Relaxed structures: F-43m SiC(110) on R-3m BaTiF6(11-20)

5 cells of SiC(110) on 2 of BaTiF6(11-20), with [1-11] along [0001]; the film is strained by −4.5% and −4.8% in the plane and +1.7% along its normal. The learned potential PET-MAD placed the film on the substrate, for up to three pairs of terminations. DFT then relaxed up to 6 Å on each side of the interface, with the rest of the substrate held and the rest of the film rigid, and the same atoms of each slab alone.

The interface (10 Ba, 60 C, 60 F, 60 Si and 10 Ti atoms), relaxed in r2SCAN+rVV10:
200
Lattice="3.5257 6.2508 0 -6.2128 6.2508 0 0 0 50.4" pbc="T T F"
F 0.609 2.34 7.05
F -1.955 3.907 7.042
F -0.735 8.591 7.05
F -3.299 10.158 7.042
Ti -3.104 3.125 8.237
F -3.584 7.693 8.249
F 1.285 7.693 8.249
Ti -4.447 9.376 8.237
F -3.97 4.808 8.255
F 0.899 4.808 8.255
Ba -6.211 6.252 8.453
Ba -1.342 6.252 8.453
F 0.617 2.492 9.617
F -1.95 3.761 9.611
F -0.727 8.743 9.617
F -3.294 10.012 9.611
F -4.976 5.633 10.758
F -0.107 5.633 10.758
F -2.584 6.868 10.755
F 2.286 6.868 10.755
Ba -0.672 3.125 12.045
F -3.033 4.532 12.045
F 1.836 4.532 12.045
Ti -3.778 6.251 12.045
Ti 1.091 6.251 12.045
F -4.524 7.97 12.045
F 0.346 7.97 12.045
Ba -2.015 9.376 12.045
F -4.984 5.633 13.339
F -0.115 5.633 13.339
F -2.572 6.869 13.339
F 2.297 6.869 13.339
F 0.557 2.507 14.425
F -1.9 3.744 14.425
F -0.787 8.758 14.425
F -3.244 9.994 14.425
Ba 0 0 15.718
Ti -3.106 3.125 15.718
Ti 1.763 3.125 15.718
F -3.852 4.844 15.718
F 1.017 4.844 15.718
Ba -1.343 6.251 15.718
F -3.704 7.657 15.718
F 1.165 7.657 15.718
F 0.557 2.507 17.012
F -1.9 3.744 17.012
F -0.787 8.758 17.012
F -3.244 9.994 17.012
F -4.984 5.633 18.097
F -0.115 5.633 18.097
F -2.572 6.869 18.097
F 2.297 6.869 18.097
Ba -0.666 3.173 19.337
F -2.995 4.543 19.395
Ti -3.789 6.239 19.394
Ti 1.083 6.3 19.391
F 0.313 8.002 19.375
Ba -1.997 9.334 19.365
F -4.572 7.953 19.482
F 1.906 4.592 19.569
F -5.005 5.478 20.636
F 2.319 7.069 20.621
F -2.571 6.897 20.663
F -0.034 5.703 20.765
F -1.762 3.771 21.788
F -0.739 8.861 21.899
Ba 3.178 5.827 22.779
F -4.39 7.375 22.824
F -3.29 9.533 22.859
Ti -2.889 3.084 23.077
F -3.697 4.745 23.139
Ba -1.546 6.391 23.101
F 0.939 7.483 23.05
F -0.218 2.354 23.202
F 0.949 4.523 23.59
Ti 1.447 2.678 23.93
F -1.669 3.975 24.593
F -0.555 9.018 24.663
F -3.191 7.929 24.843
F -5.713 6.853 24.911
C 0.723 3.088 25.95
C -1.05 6.712 26.045
C -2.879 10.59 25.999
Si -1.081 3.265 26.092
C 1.593 7.981 26.094
C -3.714 5.539 26.171
Si -5.443 5.819 26.192
Si -2.781 7.015 26.23
Si -0.149 8.22 26.169
Si 1.644 4.564 26.33
Si 1.142 2.137 27.622
C -1.484 4.247 27.619
Si -3.278 4.602 27.636
Si -0.659 5.865 27.613
Si 2.015 7.139 27.64
C -0.644 9.27 27.618
Si -2.421 9.656 27.579
C 0.277 0.552 27.675
C 1.125 5.555 27.723
C -3.291 8.063 27.652
C 0.715 3.034 29.209
Si -1.074 3.367 29.215
C -3.708 5.519 29.228
Si -5.493 5.88 29.232
C -1.078 6.769 29.212
Si -2.858 7.13 29.228
C 1.579 8.029 29.23
Si -0.213 8.369 29.211
C -2.84 10.535 29.204
Si 1.588 4.624 29.261
C 0.276 0.531 30.793
Si 1.143 2.124 30.785
C -1.5 4.277 30.784
Si -3.286 4.623 30.789
C 1.146 5.534 30.803
Si -0.642 5.877 30.782
Si 2.014 7.129 30.79
C -3.286 8.035 30.79
C -0.631 9.277 30.783
Si -2.413 9.63 30.778
C 0.713 3.029 32.355
Si -1.072 3.375 32.355
Si 1.58 4.625 32.355
C -3.72 5.529 32.355
Si -5.505 5.875 32.355
C -1.067 6.779 32.355
Si -2.852 7.125 32.355
C 1.586 8.029 32.355
Si -0.199 8.376 32.355
C -2.847 10.53 32.355
C 0.277 0.528 33.919
Si 1.144 2.125 33.919
C -1.503 4.279 33.919
Si -3.289 4.625 33.919
C 1.149 5.529 33.919
Si -0.636 5.875 33.919
Si 2.017 7.125 33.919
C -3.283 8.029 33.919
C -0.63 9.279 33.919
Si -2.416 9.626 33.919
C 0.713 3.029 35.483
Si -1.072 3.375 35.483
Si 1.58 4.625 35.483
C -3.72 5.529 35.483
Si -5.505 5.875 35.483
C -1.067 6.779 35.483
Si -2.852 7.125 35.483
C 1.586 8.029 35.483
Si -0.199 8.376 35.483
C -2.847 10.53 35.483
C 0.277 0.528 37.047
Si 1.144 2.125 37.047
C -1.503 4.279 37.047
Si -3.289 4.625 37.047
C 1.149 5.529 37.047
Si -0.636 5.875 37.047
Si 2.017 7.125 37.047
C -3.283 8.029 37.047
C -0.63 9.279 37.047
Si -2.416 9.626 37.047
C 0.712 3.029 38.603
Si -1.073 3.376 38.612
Si 1.58 4.626 38.612
C -3.72 5.53 38.603
Si -5.506 5.876 38.612
C -1.068 6.78 38.603
Si -2.853 7.127 38.612
C 1.585 8.03 38.603
Si -0.2 8.377 38.612
C -2.848 10.53 38.603
C 0.28 0.525 40.179
Si 1.146 2.122 40.153
C -1.5 4.276 40.179
Si -3.286 4.623 40.153
C 1.153 5.526 40.179
Si -0.634 5.873 40.153
Si 2.019 7.123 40.153
C -3.28 8.026 40.179
C -0.627 9.276 40.179
Si -2.414 9.623 40.153
C 0.703 3.043 41.73
C -3.729 5.543 41.73
C -1.076 6.794 41.73
C 1.576 8.044 41.73
C -2.857 10.544 41.73
Si -1.077 3.381 41.786
Si 1.576 4.631 41.786
Si -5.51 5.881 41.786
Si -2.857 7.131 41.786
Si -0.204 8.381 41.786
Si -3.202 4.434 43.087
Si -0.549 5.684 43.087
Si 2.104 6.934 43.087
Si -4.982 8.184 43.087
Si -2.329 9.434 43.087
C 0.279 0.515 43.356
C -1.501 4.266 43.356
C 1.152 5.516 43.356
C -3.281 8.016 43.356
C -0.629 9.266 43.356

The strained slab of F-43m SiC(110) alone (60 C and 60 Si atoms), relaxed in r2SCAN+rVV10:
120
Lattice="3.5257 6.2508 0 -6.2128 6.2508 0 0 0 30.72" pbc="T T F"
C 0.724 3.013 6.677
C -3.709 5.513 6.676
C -1.056 6.763 6.676
C 1.597 8.014 6.676
C -2.836 10.514 6.676
Si -0.989 3.206 6.949
Si 1.664 4.456 6.949
Si -5.421 5.706 6.949
Si -2.768 6.956 6.949
Si -0.116 8.206 6.949
C 0.268 0.553 8.309
Si 1.14 2.141 8.258
C -1.512 4.304 8.31
Si -3.293 4.641 8.258
C 1.141 5.554 8.31
Si -0.64 5.892 8.257
Si 2.013 7.141 8.258
C -3.292 8.054 8.309
C -0.639 9.305 8.309
Si -2.42 9.642 8.258
C 0.713 3.035 9.869
Si -1.074 3.382 9.894
Si 1.58 4.633 9.894
C -3.719 5.535 9.869
Si -5.506 5.884 9.893
C -1.067 6.785 9.869
Si -2.854 7.134 9.893
C 1.585 8.035 9.869
Si -0.201 8.383 9.894
C -2.846 10.536 9.869
C 0.273 0.543 11.45
Si 1.14 2.14 11.442
C -1.507 4.293 11.45
Si -3.293 4.64 11.442
C 1.146 5.543 11.45
Si -0.64 5.89 11.442
Si 2.013 7.14 11.442
C -3.287 8.043 11.45
C -0.635 9.293 11.45
Si -2.421 9.641 11.442
C 0.71 3.04 13.014
Si -1.076 3.387 13.014
Si 1.577 4.637 13.014
C -3.723 5.541 13.014
Si -5.508 5.887 13.014
C -1.07 6.791 13.014
Si -2.856 7.137 13.014
C 1.583 8.041 13.014
Si -0.203 8.387 13.014
C -2.85 10.541 13.014
C 0.273 0.54 14.578
Si 1.141 2.137 14.578
C -1.507 4.29 14.578
Si -3.292 4.637 14.578
C 1.146 5.541 14.578
Si -0.639 5.887 14.578
Si 2.014 7.137 14.578
C -3.287 8.041 14.578
C -0.634 9.291 14.578
Si -2.419 9.637 14.578
C 0.71 3.04 16.142
Si -1.076 3.387 16.142
Si 1.577 4.637 16.142
C -3.723 5.541 16.142
Si -5.508 5.887 16.142
C -1.07 6.791 16.142
Si -2.856 7.137 16.142
C 1.583 8.041 16.142
Si -0.203 8.387 16.142
C -2.85 10.541 16.142
C 0.273 0.54 17.706
Si 1.141 2.137 17.706
C -1.507 4.29 17.706
Si -3.292 4.637 17.706
C 1.146 5.541 17.706
Si -0.639 5.887 17.706
Si 2.014 7.137 17.706
C -3.287 8.041 17.706
C -0.634 9.291 17.706
Si -2.419 9.637 17.706
C 0.709 3.041 19.263
Si -1.077 3.388 19.272
Si 1.576 4.638 19.272
C -3.724 5.541 19.263
Si -5.509 5.888 19.272
C -1.071 6.792 19.263
Si -2.856 7.138 19.272
C 1.582 8.042 19.263
Si -0.204 8.388 19.272
C -2.851 10.542 19.263
C 0.277 0.537 20.838
Si 1.143 2.134 20.813
C -1.503 4.287 20.838
Si -3.29 4.634 20.813
C 1.149 5.538 20.838
Si -0.637 5.885 20.813
Si 2.016 7.135 20.813
C -3.283 8.038 20.838
C -0.63 9.288 20.838
Si -2.417 9.635 20.813
C 0.7 3.055 22.389
Si -1.08 3.392 22.446
Si 1.572 4.642 22.446
C -3.733 5.555 22.389
Si -5.513 5.892 22.446
C -1.08 6.805 22.389
Si -2.86 7.143 22.446
C 1.573 8.055 22.389
Si -0.208 8.393 22.446
C -2.86 10.556 22.389
Si -3.205 4.445 23.747
Si -0.552 5.695 23.747
Si 2.101 6.945 23.747
Si -4.985 8.195 23.747
Si -2.332 9.446 23.747
C 0.275 0.527 24.015
C -1.505 4.277 24.015
C 1.148 5.527 24.015
C -3.285 8.028 24.015
C -0.632 9.278 24.015
